Relaxed structures: Pd(111) on ZrO2(−111) (baddeleyite structure)

The metal film is strained to fit the substrate, and the learned potential PET-MAD placed it. DFT then relaxed the substrate's upper half and the film's two nearest planes, with the rest of the film rigid.

The substrate's slab alone (72 O and 36 Zr atoms), relaxed in r2SCAN+rVV10:
108
Lattice="-3.4999 6.5657 0 -16.7639 -6.5657 0 0 0 28.0769" pbc="T T F"
O -15.036 -4.994 5.5
O -11.781 1.572 5.5
O -5.027 1.572 5.5
O -12.062 -4.118 5.938
O -8.807 2.448 5.938
O -2.052 2.448 5.938
O -13.54 -0.765 6.017
O -6.785 -0.765 6.017
O -3.531 5.801 6.017
Zr -16.807 -5.068 6.373
O -16.651 -2.932 6.358
O -9.896 -2.932 6.358
Zr -13.553 1.498 6.373
Zr -6.798 1.498 6.373
O -6.641 3.634 6.358
Zr -18.663 -2.159 6.643
Zr -11.909 -2.158 6.643
Zr -8.654 4.407 6.643
O -17.293 -0.566 6.698
O -10.539 -0.566 6.698
O -3.784 -0.566 6.698
Zr -13.665 -5.064 6.938
Zr -15.328 -1.451 6.913
Zr -8.573 -1.451 6.913
Zr -10.41 1.501 6.938
Zr -3.656 1.501 6.938
Zr -5.319 5.115 6.913
O -13.868 -2.895 7.44
O -10.614 3.671 7.44
O -3.859 3.671 7.44
O -15.164 0.525 7.634
O -8.409 0.525 7.634
O -1.655 0.525 7.634
O -15.634 -5.116 7.989
O -12.379 1.45 7.989
O -5.624 1.45 7.989
O -18.417 -2.476 8.623
O -11.662 -2.476 8.623
O -8.408 4.09 8.623
O -15.614 -1.76 9.001
O -8.859 -1.76 9.001
O -5.605 4.805 9.001
O -13.394 -4.858 9.226
O -10.139 1.708 9.226
O -3.384 1.708 9.226
Zr -13.639 -2.649 9.546
Zr -6.884 -2.649 9.546
Zr -3.63 3.917 9.546
O -13.421 -0.604 9.634
O -6.667 -0.604 9.634
O -3.412 5.962 9.634
Zr -15.389 0.289 9.808
Zr -8.634 0.289 9.808
Zr -1.88 0.289 9.808
Zr -15.375 -5.611 9.969
Zr -12.12 0.954 9.969
Zr -5.365 0.954 9.969
O -17.344 -4.694 10.137
O -14.09 1.872 10.137
O -7.335 1.872 10.137
Zr -17.142 -2.643 10.245
Zr -10.387 -2.643 10.245
Zr -7.132 3.922 10.245
O -17.346 -0.462 10.552
O -10.591 -0.462 10.552
O -3.837 -0.462 10.552
O -15.15 -3.553 10.78
O -11.896 3.013 10.78
O -5.141 3.013 10.78
O -12.351 -2.826 11.163
O -9.097 3.739 11.163
O -2.342 3.739 11.163
O -15.123 -0.193 11.793
O -8.368 -0.193 11.793
O -1.614 -0.193 11.793
O -15.589 -5.844 12.14
O -12.335 0.722 12.14
O -5.58 0.722 12.14
O -16.896 -2.414 12.352
O -10.141 -2.414 12.352
O -6.887 4.152 12.352
Zr -15.429 -3.862 12.861
Zr -17.088 -0.248 12.851
Zr -10.333 -0.248 12.851
Zr -3.579 -0.248 12.851
Zr -12.174 2.703 12.861
Zr -5.42 2.703 12.861
O -13.465 -4.746 13.087
Zr -12.097 -3.151 13.143
O -10.211 1.82 13.087
O -3.456 1.82 13.087
Zr -8.842 3.414 13.143
Zr -2.088 3.414 13.143
O -14.11 -2.38 13.422
O -7.355 -2.38 13.422
Zr -13.947 -0.242 13.407
Zr -7.192 -0.242 13.407
O -4.1 4.185 13.422
Zr -3.937 6.323 13.407
O -17.215 -4.553 13.759
O -13.961 2.013 13.759
O -7.206 2.013 13.759
O -18.699 -1.191 13.851
O -11.944 -1.191 13.851
O -5.189 -1.191 13.851
O -15.719 -0.316 14.286
O -8.964 -0.316 14.286
O -2.21 -0.316 14.286

The strained film alone (76 Pd atoms), relaxed in r2SCAN+rVV10:
76
Lattice="-3.4999 6.5657 0 -16.7639 -6.5657 0 0 0 28.0769" pbc="T T F"
Pd -13.445 -5.039 16.43
Pd -16.131 -4.002 16.43
Pd -11.167 -3.311 16.43
Pd -13.852 -2.274 16.43
Pd -8.888 -1.583 16.43
Pd -16.538 -1.238 16.43
Pd -3.924 -0.892 16.43
Pd -11.574 -0.546 16.43
Pd -19.224 -0.201 16.43
Pd -6.61 0.145 16.43
Pd -14.26 0.49 16.43
Pd -1.646 0.836 16.43
Pd -9.296 1.181 16.43
Pd -4.331 1.873 16.43
Pd -11.981 2.218 16.43
Pd -7.017 2.909 16.43
Pd -2.053 3.6 16.43
Pd -9.703 3.946 16.43
Pd -4.738 4.637 16.43
Pd -15.054 -5.252 18.616
Pd -17.739 -4.215 18.616
Pd -12.775 -3.524 18.616
Pd -7.811 -2.833 18.616
Pd -15.461 -2.487 18.616
Pd -10.497 -1.796 18.616
Pd -18.146 -1.451 18.616
Pd -5.532 -1.105 18.616
Pd -13.182 -0.759 18.616
Pd -8.218 -0.068 18.616
Pd -15.868 0.277 18.616
Pd -3.254 0.623 18.616
Pd -10.904 0.968 18.616
Pd -5.94 1.66 18.616
Pd -13.589 2.005 18.616
Pd -8.625 2.696 18.616
Pd -3.661 3.387 18.616
Pd -6.347 4.424 18.616
Pd -4.068 6.152 18.616
Pd -16.668 -5.468 20.768
Pd -14.389 -3.74 20.768
Pd -9.425 -3.049 20.768
Pd -17.075 -2.703 20.768
Pd -12.111 -2.012 20.768
Pd -7.147 -1.321 20.768
Pd -14.796 -0.976 20.768
Pd -2.183 -0.63 20.768
Pd -9.832 -0.284 20.768
Pd -17.482 0.061 20.768
Pd -4.868 0.407 20.768
Pd -12.518 0.752 20.768
Pd -7.554 1.443 20.768
Pd -15.204 1.789 20.768
Pd -2.59 2.134 20.768
Pd -10.239 2.48 20.768
Pd -5.275 3.171 20.768
Pd -7.961 4.208 20.768
Pd -2.997 4.899 20.768
Pd -13.358 -5.007 23.015
Pd -16.044 -3.97 23.015
Pd -11.08 -3.279 23.015
Pd -13.766 -2.243 23.015
Pd -8.802 -1.552 23.015
Pd -16.451 -1.206 23.015
Pd -3.837 -0.861 23.015
Pd -11.487 -0.515 23.015
Pd -19.137 -0.169 23.015
Pd -6.523 0.176 23.015
Pd -14.173 0.522 23.015
Pd -1.559 0.867 23.015
Pd -9.209 1.213 23.015
Pd -4.245 1.904 23.015
Pd -11.894 2.25 23.015
Pd -6.93 2.941 23.015
Pd -1.966 3.632 23.015
Pd -9.616 3.977 23.015
Pd -4.652 4.669 23.015
